Relaxed structures: Al0.1875Ga0.8125N/In0.125Al0.375Ga0.5N on Al0.1875Ga0.8125N(0001)

Each layer is strained to the substrate's lattice, and an alloy is one quasirandom cell.

Bulk In0.125Al0.375Ga0.5N, strained in its (0001) plane (In0.125Al0.375Ga0.5N), relaxed in r2SCAN+rVV10:
{"group": "Pm", "cell": {"a": 5.485, "b": 3.167, "c": 10.416, "beta": 90.0}, "sites": [["Al", "1a", 0.333, 0, 0.3762], ["Al", "1b", 0.1703, 0.5, 0.1235], ["Al", "1b", 0.8375, 0.5, 0.8765], ["Ga", "1a", 0.3314, 0, 0.8764], ["Ga", "1a", 0.6621, 0, 0.1159], ["Ga", "1a", 0.6654, 0, 0.6332], ["Ga", "1b", 0.1701, 0.5, 0.6262], ["In", "1b", 0.831, 0.5, 0.3723], ["N", "1a", 0.3267, 0, 0.1887], ["N", "1a", 0.3305, 0, 0.6911], ["N", "1a", 0.6372, 0, 0.449], ["N", "1a", 0.6732, 0, 0.9291], ["N", "1b", 0.163, 0.5, 0.9415], ["N", "1b", 0.1917, 0.5, 0.4378], ["N", "1b", 0.8381, 0.5, 0.6936], ["N", "1b", 0.8388, 0.5, 0.1689]]}

A superlattice of the two layers (14 Al, 32 Ga, 2 In and 48 N atoms), relaxed in r2SCAN:
96
Lattice="6.334 0 0 -3.167 5.4854 0 0 0 31.0634" pbc="T T T"
N 1.575 0.949 0.648
N -0.011 3.612 0.625
N 3.162 3.613 0.635
N 4.743 0.951 0.663
Al -0.006 1.823 1.247
Al 3.157 1.825 1.254
Ga -1.592 4.567 1.26
Ga 1.575 4.564 1.257
N -0.006 1.826 3.139
N 3.159 1.866 3.156
N -1.624 4.548 3.216
N 1.611 4.547 3.213
Ga 1.577 0.917 3.814
Ga 4.743 0.917 3.81
Ga -0.006 3.647 3.824
Al 3.16 3.646 3.816
N 3.162 3.65 5.718
N 1.578 0.913 5.769
N 4.745 0.913 5.766
N -0.005 3.651 5.778
Ga -0.005 1.823 6.418
Ga 3.162 1.83 6.407
Ga -1.596 4.566 6.405
Ga 1.586 4.567 6.406
N -0.003 1.823 8.372
N 3.165 1.826 8.363
N -1.589 4.571 8.368
N 1.584 4.572 8.368
Ga 1.583 0.915 9.022
Ga 4.746 0.915 9.025
Ga -0.002 3.655 9.009
Ga 3.164 3.652 9.015
N 1.586 0.952 10.99
N 4.747 0.952 10.996
N -0.001 3.617 10.967
N 3.166 3.614 10.968
Al 0.001 1.826 11.579
Al 3.165 1.827 11.595
Ga -1.584 4.57 11.592
Ga 1.583 4.567 11.597
N 0.006 1.83 13.469
N 3.164 1.867 13.499
N -1.613 4.553 13.547
N 1.616 4.548 13.555
Ga 4.756 0.923 14.142
Al 3.173 3.652 14.148
Ga 1.581 0.918 14.16
Ga -0.003 3.647 14.169
N 3.211 3.677 16.04
N 1.551 0.898 16.13
N 4.794 0.941 16.091
N -0.031 3.634 16.135
Al 0.002 1.828 16.729
Ga 3.178 1.84 16.704
Al -1.588 4.568 16.713
Ga 1.601 4.573 16.699
N -0.005 1.824 18.633
N 3.185 1.841 18.645
N -1.591 4.567 18.624
N 1.604 4.58 18.642
Ga 1.602 0.923 19.266
Ga 4.743 0.909 19.316
Ga 0.018 3.668 19.263
Ga 3.16 3.653 19.321
N 1.728 0.997 21.188
N 0.144 3.742 21.186
N 4.636 0.849 21.289
N 3.053 3.592 21.292
Al 3.175 1.833 21.939
Al 1.591 4.576 21.938
In 0.013 1.837 21.981
In -1.57 4.579 21.985
N 3.202 1.85 23.901
N 1.618 4.592 23.901
N -0.027 1.814 24.107
N -1.611 4.556 24.109
Al 4.733 0.905 24.587
Al 3.149 3.648 24.59
Ga 1.607 0.929 24.655
Ga 0.024 3.671 24.657
N 4.765 0.923 26.493
N 3.181 3.667 26.496
N 1.552 0.897 26.603
N -0.031 3.64 26.607
Al -0.016 1.819 27.152
Ga 3.168 1.829 27.175
Al -1.6 4.565 27.154
Ga 1.584 4.575 27.179
N -0.015 1.818 29.054
N 3.163 1.825 29.118
N -1.598 4.568 29.059
N 1.58 4.574 29.127
Ga 1.568 0.91 29.737
Ga -0.017 3.647 29.726
Ga 4.749 0.918 29.766
Ga 3.166 3.655 29.754

A superlattice of the two layers (12 Al, 32 Ga, 4 In and 48 N atoms), relaxed in r2SCAN:
96
Lattice="6.334 0 0 -3.167 5.4854 0 0 0 31.0634" pbc="T T T"
N 3.159 1.867 0.567
N 1.612 4.546 0.568
N -0.001 1.829 0.786
N -1.618 4.551 0.805
Ga 1.605 0.926 1.336
Ga 4.721 0.897 1.277
Al 3.141 3.643 1.274
Ga 0.021 3.671 1.338
N 4.73 0.903 3.23
N 3.143 3.645 3.176
N 1.587 0.915 3.269
N 0.002 3.66 3.273
Ga -0.013 1.82 3.87
Ga 3.163 1.833 3.884
Ga -1.605 4.561 3.864
Ga 1.586 4.568 3.889
N -0.009 1.822 5.818
N 3.165 1.828 5.823
N -1.595 4.568 5.817
N 1.583 4.572 5.833
Ga 1.578 0.913 6.461
Ga 4.745 0.916 6.473
Ga -0.008 3.652 6.452
Ga 3.164 3.652 6.466
N 1.583 0.951 8.419
N 4.745 0.952 8.427
N -0.004 3.616 8.399
N 3.165 3.613 8.403
Al -0.001 1.825 9.002
Al 3.163 1.826 9.015
Ga -1.587 4.569 9.017
Ga 1.581 4.567 9.017
N 0.002 1.828 10.883
N 3.164 1.868 10.903
N 1.616 4.549 10.96
N -1.617 4.551 10.959
Ga 4.751 0.921 11.541
Al 3.168 3.649 11.547
Ga 1.583 0.919 11.553
Ga -0.001 3.648 11.563
N 3.172 3.655 13.432
N 1.584 0.916 13.501
N 4.755 0.918 13.482
N 0 3.653 13.507
Ga -0.004 1.824 14.144
Ga 3.175 1.839 14.112
Ga -1.594 4.565 14.128
Ga 1.599 4.571 14.105
N 3.185 1.841 16.047
N 1.604 4.58 16.044
N -0.006 1.824 16.096
N -1.592 4.566 16.086
Ga 1.609 0.927 16.686
Ga 4.735 0.904 16.728
Ga 3.153 3.648 16.733
Ga 0.025 3.672 16.683
N 1.735 1 18.596
N 0.151 3.744 18.594
N 4.635 0.847 18.691
N 3.052 3.59 18.694
Al 3.178 1.834 19.34
Al 1.594 4.577 19.34
In 0.014 1.836 19.368
In -1.569 4.579 19.371
N 3.207 1.852 21.282
N 1.623 4.594 21.282
N -0.021 1.816 21.483
N -1.605 4.559 21.486
Ga 1.61 0.93 22.028
Al 4.74 0.908 21.955
Ga 0.027 3.672 22.029
Al 3.156 3.651 21.956
N 4.771 0.927 23.844
N 3.187 3.669 23.844
N 1.555 0.899 23.97
N -0.028 3.641 23.97
Al -0.017 1.819 24.512
Ga 3.178 1.835 24.513
Al -1.601 4.562 24.509
Ga 1.595 4.579 24.514
N -0.024 1.815 26.412
N 3.179 1.836 26.439
N -1.606 4.559 26.407
N 1.595 4.579 26.439
Ga 1.588 0.916 27.034
Ga 0.003 3.661 27.033
Ga 4.733 0.905 27.108
Ga 3.152 3.649 27.104
N 1.718 0.989 28.948
N 0.131 3.737 28.947
N 4.626 0.843 29.067
N 3.046 3.588 29.057
In 0.006 1.833 29.736
Al 3.161 1.83 29.693
In -1.579 4.574 29.75
Al 1.581 4.566 29.692
